Relaxed surfaces of RbSnBi (I-42d)

Miller indices refer to the conventional cell with roughly a = 9.8 Å, c = 19.9 Å. A slab's termination, or an adsorbate's site, needn't be the most stable one. Unless it was free, the lattice is the bulk crystal's, which may come from another functional.

A (001) slab (16 Bi, 16 Rb and 16 Sn atoms), relaxed in r2SCAN:
48
Lattice="9.7709 0 0 0 9.7709 0 0 0 35.7963" pbc="T T F"
Rb 2.467 7.309 8.073
Sn 1.134 3.948 9.341
Bi 3.676 0.953 9.384
Sn 8.87 6.055 9.368
Bi 5.883 8.59 9.36
Rb 9.535 0.197 10.421
Rb 5.075 4.647 10.453
Bi 8.76 3.887 11.432
Sn 5.8 0.92 11.508
Sn 3.76 8.571 11.531
Bi 1.194 6.016 11.563
Rb 2.412 2.426 12.912
Rb 7.361 7.315 12.91
Bi 8.662 1.106 14.336
Sn 5.953 3.817 14.32
Sn 3.867 5.92 14.325
Bi 1.065 8.709 14.35
Rb 0.021 4.893 15.402
Rb 4.875 9.743 15.405
Sn 1.023 1.07 16.497
Bi 3.828 3.772 16.471
Bi 5.997 5.941 16.48
Sn 8.695 8.751 16.496
Rb 7.334 2.466 17.915
Rb 2.448 7.305 17.881
Sn 3.81 1.02 19.3
Bi 1.112 3.83 19.316
Bi 8.713 5.999 19.325
Sn 5.909 8.701 19.299
Rb 9.76 0.028 20.391
Rb 4.907 4.877 20.394
Bi 5.95 1.062 21.446
Sn 8.753 3.851 21.471
Sn 1.067 5.954 21.477
Bi 3.777 8.665 21.46
Rb 2.476 2.456 22.886
Rb 7.297 7.345 22.884
Bi 6.079 3.755 24.233
Sn 8.645 1.2 24.265
Sn 0.915 8.851 24.289
Bi 3.874 5.884 24.364
Rb 0.19 5.124 25.343
Rb 4.649 9.574 25.375
Bi 0.998 1.181 26.436
Sn 3.984 3.716 26.429
Bi 8.561 8.817 26.412
Sn 6.019 5.823 26.455
Rb 7.353 2.462 27.723

A (001) slab (16 Bi, 16 Rb and 16 Sn atoms), relaxed in r2SCAN with the first 24 atoms held:
48
Lattice="9.7709 0 0 0 9.7709 0 0 0 34.4165" pbc="T T F"
Rb 2.407 2.443 12.924
Rb 7.364 7.328 12.924
Sn 5.933 3.83 14.304
Sn 3.838 5.941 14.304
Bi 8.677 1.091 14.366
Bi 1.094 8.68 14.366
Rb 4.885 0 15.411
Rb 0 4.885 15.411
Sn 1.055 1.048 16.518
Bi 3.794 3.791 16.456
Bi 5.976 5.98 16.456
Sn 8.716 8.723 16.518
Rb 7.328 2.478 17.898
Rb 2.443 7.292 17.898
Sn 3.83 1.048 19.278
Bi 1.091 3.791 19.341
Bi 8.68 5.98 19.341
Sn 5.941 8.723 19.278
Rb 0 0 20.385
Rb 4.885 4.885 20.385
Bi 5.98 1.091 21.43
Bi 3.791 8.68 21.43
Sn 8.723 3.83 21.492
Sn 1.048 5.941 21.492
Rb 7.301 2.412 8.087
Rb 2.47 7.359 8.087
Sn 1.038 3.825 9.238
Sn 8.733 5.946 9.238
Bi 3.769 1.099 9.295
Bi 6.002 8.672 9.295
Rb 0 0 10.746
Rb 4.885 4.885 10.692
Bi 8.635 3.778 11.358
Bi 1.136 5.993 11.358
Sn 5.934 1.069 11.457
Sn 3.837 8.701 11.457
Rb 2.492 2.442 22.906
Rb 7.279 7.329 22.906
Sn 8.724 1.086 24.159
Bi 6.01 3.79 24.235
Bi 3.761 5.981 24.235
Sn 1.047 8.685 24.159
Rb 4.885 0 25.746
Rb 0 4.885 25.664
Bi 1.096 1.064 26.273
Bi 8.674 8.707 26.273
Sn 3.872 3.845 26.374
Sn 5.899 5.926 26.374

A (110) slab (16 Bi, 16 Rb and 16 Sn atoms), relaxed in r2SCAN:
48
Lattice="12.112 0 0 -4.2298 11.3494 0 0 0 29.3538" pbc="T T F"
Bi 2.937 2.193 8.121
Sn 6.884 7.81 8.288
Sn 0.307 2.209 9.532
Rb 5.783 4.382 9.533
Sn 1.973 4.645 9.537
Rb -1.981 5.603 9.543
Rb -2.344 10.063 9.517
Bi 4.192 7.839 9.58
Bi 5.972 10.33 9.582
Rb 1.962 11.234 9.555
Bi 2.859 2.249 11.177
Bi 8.872 2.265 11.335
Sn 0.697 7.916 11.336
Sn 6.723 7.912 11.257
Sn 6.276 2.264 12.912
Sn 7.958 4.695 12.9
Bi -1.921 7.868 12.878
Bi -0.17 10.378 12.893
Rb 12.085 0.032 13.02
Rb -0.071 4.223 12.994
Rb 3.893 5.695 13.031
Rb 3.871 9.958 12.982
Sn 0.756 7.867 14.297
Bi 8.893 2.242 14.444
Bi 6.778 7.917 14.91
Sn 2.87 2.193 15.057
Rb 6.008 0.02 16.323
Rb 9.97 5.707 16.334
Rb 5.986 4.284 16.371
Sn 4.161 7.938 16.442
Rb -2.185 9.898 16.36
Bi 0.194 2.193 16.476
Bi 1.945 4.703 16.46
Sn 5.843 10.37 16.454
Sn 2.812 2.241 18.017
Bi 6.757 7.94 18.019
Sn 8.838 2.238 18.097
Bi 0.744 7.924 18.176
Bi 6.307 2.164 19.774
Rb -0.229 4.388 19.837
Bi 8.087 4.656 19.772
Rb 4.077 5.56 19.799
Sn -1.808 7.883 19.822
Rb 3.668 10.057 19.82
Sn -0.142 10.32 19.817
Rb -4.096 11.278 19.811
Sn 8.999 2.135 21.066
Bi 0.822 7.867 21.233

A (112) slab (16 Bi, 16 Rb and 16 Sn atoms), relaxed in r2SCAN with the first 12 atoms held:
48
Lattice="12.112 0 0 0 13.8181 0 0 0 26.2771" pbc="T T F"
Rb 8.229 0.025 12.227
Rb 2.173 3.429 12.227
Rb 8.257 6.884 12.185
Rb 2.201 10.389 12.185
Sn 0.206 6.914 12.64
Sn 6.262 10.358 12.64
Bi 6.177 3.457 12.652
Bi 0.121 13.816 12.652
Rb 4.23 0 13.625
Rb 10.286 3.455 13.625
Rb 4.23 6.909 13.625
Rb 10.286 10.364 13.625
Rb 2.197 3.511 8.317
Rb 8.25 6.948 8.31
Rb 2.194 10.324 8.31
Rb 8.253 13.762 8.317
Bi 1.943 0.017 10.118
Sn 11.41 1.468 10.13
Sn 5.354 1.986 10.13
Bi 7.999 3.438 10.118
Sn 5.367 4.93 10.129
Sn 11.423 12.343 10.129
Bi 11.405 5.384 10.161
Sn 1.9 6.915 10.194
Bi 11.397 8.448 10.161
Bi 5.341 8.825 10.161
Sn 7.956 10.357 10.194
Bi 5.349 11.889 10.161
Sn 4.084 3.458 15.669
Sn 7.449 8.384 15.725
Sn 1.393 8.888 15.725
Sn 10.14 13.814 15.669
Bi 7.514 1.553 15.81
Bi 1.458 1.901 15.81
Bi 1.437 4.978 15.755
Sn 7.454 5.41 15.785
Bi 10.11 6.908 15.759
Bi 4.054 10.365 15.759
Sn 1.398 11.863 15.785
Bi 7.493 12.294 15.755
Rb 4.296 6.951 17.832
Rb 10.352 10.322 17.832
Rb 10.484 3.502 17.874
Rb 4.428 13.771 17.874
Sn 2.494 3.479 18.135
Sn 8.55 13.794 18.135
Bi 8.31 6.941 18.207
Bi 2.254 10.332 18.207

A (100) slab (24 Bi, 24 Rb and 24 Sn atoms), relaxed in r2SCAN with the first 28 atoms held:
72
Lattice="9.7709 0 0 0 19.8963 0 0 0 30.592" pbc="T T F"
Rb 2.443 2.487 12.8
Rb 7.292 7.461 12.835
Rb 7.364 17.409 12.835
Rb 2.443 12.435 12.871
Sn 8.716 1.107 14.231
Sn 5.941 3.867 14.231
Bi 3.791 6.019 14.187
Sn 1.048 8.841 14.223
Bi 8.68 10.993 14.184
Bi 5.976 13.878 14.184
Sn 3.838 16.029 14.223
Bi 1.094 18.852 14.187
Rb 4.885 0 15.278
Rb 0 4.974 15.278
Rb 4.885 9.948 15.278
Rb 0 14.922 15.278
Sn 1.055 1.107 16.326
Sn 3.83 3.867 16.326
Sn 8.723 8.841 16.333
Sn 5.933 16.029 16.333
Bi 5.98 6.019 16.369
Bi 1.091 10.993 16.372
Bi 3.794 13.878 16.372
Bi 8.677 18.852 16.369
Rb 2.478 7.461 17.721
Rb 7.328 12.435 17.685
Rb 2.407 17.409 17.721
Rb 7.328 2.487 17.757
Rb 2.36 7.553 8.091
Rb 2.525 17.318 8.091
Bi 3.728 0.945 9.341
Bi 1.158 4.029 9.341
Sn 3.71 10.903 9.309
Sn 1.175 13.968 9.309
Sn 8.828 6.168 9.394
Bi 5.793 8.716 9.355
Bi 8.864 16.154 9.355
Sn 5.828 18.702 9.394
Rb 9.561 0.24 10.351
Rb 5.096 4.734 10.351
Rb 9.535 10.199 10.364
Rb 5.122 14.672 10.364
Sn 5.817 10.942 11.366
Sn 8.839 13.928 11.366
Bi 5.905 0.982 11.466
Bi 8.752 3.992 11.466
Sn 1.125 6.119 11.546
Bi 3.659 8.847 11.55
Bi 1.227 16.023 11.55
Sn 3.76 18.751 11.546
Bi 3.712 1.097 19.005
Bi 1.173 3.877 19.005
Sn 3.689 11.095 19.044
Sn 1.196 13.775 19.044
Bi 5.885 9.018 19.076
Bi 8.771 15.852 19.076
Sn 8.829 6.011 19.194
Sn 5.827 18.859 19.194
Rb 5.115 5.236 20.203
Rb 9.554 9.731 20.189
Rb 5.102 15.139 20.189
Rb 9.541 19.635 20.203
Bi 5.827 1.177 21.218
Bi 8.829 3.797 21.218
Sn 1.173 5.929 21.248
Bi 3.721 8.957 21.207
Sn 5.782 11.153 21.179
Sn 8.875 13.717 21.179
Bi 1.164 15.913 21.207
Sn 3.712 18.941 21.248
Rb 2.443 2.487 22.465
Rb 2.443 12.435 22.464

A (103) slab (16 Bi, 16 Rb and 16 Sn atoms), relaxed in r2SCAN with the first 21 atoms held:
48
Lattice="9.7709 0 0 -4.8854 17.7136 0 0 0 28.5204" pbc="T T F"
Bi 1.091 14.286 12.095
Rb 4.885 7.132 12.202
Bi -3.791 17.694 12.308
Sn -1.055 8.62 12.53
Rb 2.443 10.579 12.868
Bi -1.091 12.475 13.324
Sn 5.933 3.341 13.437
Rb 4.885 13.967 13.574
Sn 1.055 6.887 13.707
Sn -1.048 15.462 13.898
Rb 2.478 17.385 14.26
Sn 3.838 1.595 14.623
Sn 5.941 10.17 14.814
Rb 0 3.09 14.946
Sn 1.048 13.716 15.083
Bi 3.794 4.582 15.196
Rb 7.328 6.478 15.652
Sn 3.83 8.437 15.99
Bi -3.791 17.077 16.213
Rb 0 9.925 16.318
Bi 5.976 2.771 16.425
Sn 5.92 11.314 8.128
Sn 3.87 9.613 9.232
Sn 1.031 0.518 9.32
Rb -0.124 10.776 9.33
Bi 3.763 12.581 9.789
Rb -2.724 14.492 10.014
Sn 3.837 16.543 10.492
Bi 1.056 7.428 10.735
Rb 4.961 0.278 10.91
Bi 8.738 1.787 11.078
Bi 5.892 10.826 11.126
Rb 2.143 3.744 11.366
Bi -1.132 5.668 12.003
Bi 3.788 11.402 16.585
Rb -2.69 13.37 17.057
Bi 1.129 6.293 17.458
Bi 3.871 15.305 17.535
Rb 0.103 16.778 17.566
Bi 5.983 9.599 17.831
Sn 8.794 0.54 18.096
Rb 2.245 2.529 18.428
Rb 5.088 5.859 18.921
Bi -0.92 4.593 18.979
Sn -3.75 16.55 19.204
Sn -0.794 7.549 19.44
Rb 2.607 9.346 19.698
Sn 1.347 5.82 20.459

A (102) slab (24 Bi, 24 Rb and 24 Sn atoms), relaxed in r2SCAN:
72
Lattice="9.7709 0 0 0 27.888 0 0 0 25.9282" pbc="T T F"
Bi 5.903 7.137 7.946
Sn 6.049 0.06 8.015
Bi 5.926 14.069 8.005
Sn 6.065 20.953 8.085
Rb 7.127 3.617 9.346
Bi 3.934 1.628 9.426
Sn 3.875 19.559 9.434
Bi 3.933 22.565 9.399
Rb 7.17 24.492 9.404
Sn 3.931 26.514 9.43
Bi 3.859 5.568 9.537
Rb 7.055 10.609 9.453
Bi 3.793 12.525 9.504
Sn 3.827 15.545 9.529
Rb 7.068 17.537 9.5
Rb 0.156 0.15 9.608
Rb 0.13 7.153 9.604
Sn 3.856 8.579 9.572
Rb 0.082 14.108 9.608
Rb 0.118 21.05 9.614
Sn 6.026 7.112 10.985
Sn 5.907 14.056 11.048
Bi 6.022 0.109 11.057
Bi 5.931 21.027 11.125
Sn 1.038 3.644 11.454
Sn 0.95 10.649 11.463
Bi 1.035 17.617 11.458
Bi 1.134 24.589 11.467
Bi 8.652 5.177 12.916
Sn 8.639 9.143 12.945
Bi 8.552 12.163 12.94
Rb 2.511 21.119 12.934
Rb 2.589 0.188 12.964
Sn 8.733 2.159 12.966
Rb 4.913 3.67 12.962
Rb 2.511 7.145 12.994
Rb 4.8 10.648 12.963
Rb 2.447 14.132 12.964
Bi 8.552 16.101 12.988
Rb 4.8 17.616 12.965
Sn 8.639 19.121 12.984
Bi 8.652 23.087 13.012
Rb 4.913 24.594 12.966
Sn 8.733 26.105 12.962
Bi 1.134 3.675 14.462
Bi 1.035 10.647 14.47
Sn 0.95 17.616 14.465
Sn 1.038 24.62 14.474
Bi 5.931 7.237 14.803
Bi 6.022 0.267 14.871
Sn 5.907 14.208 14.88
Sn 6.026 21.152 14.944
Rb 0.156 0.226 16.32
Rb 0.118 7.214 16.314
Rb 0.082 14.156 16.321
Rb 0.13 21.111 16.324
Rb 7.068 10.727 16.428
Sn 3.827 12.72 16.399
Bi 3.793 15.739 16.425
Sn 3.856 19.685 16.357
Bi 3.859 22.697 16.392
Sn 3.931 1.75 16.498
Rb 7.17 3.772 16.524
Bi 3.933 5.699 16.529
Sn 3.875 8.705 16.494
Rb 7.055 17.655 16.475
Bi 3.934 26.636 16.502
Rb 7.127 24.647 16.582
Sn 6.065 7.312 17.843
Sn 6.049 0.316 17.914
Bi 5.926 14.195 17.923
Bi 5.903 21.127 17.982
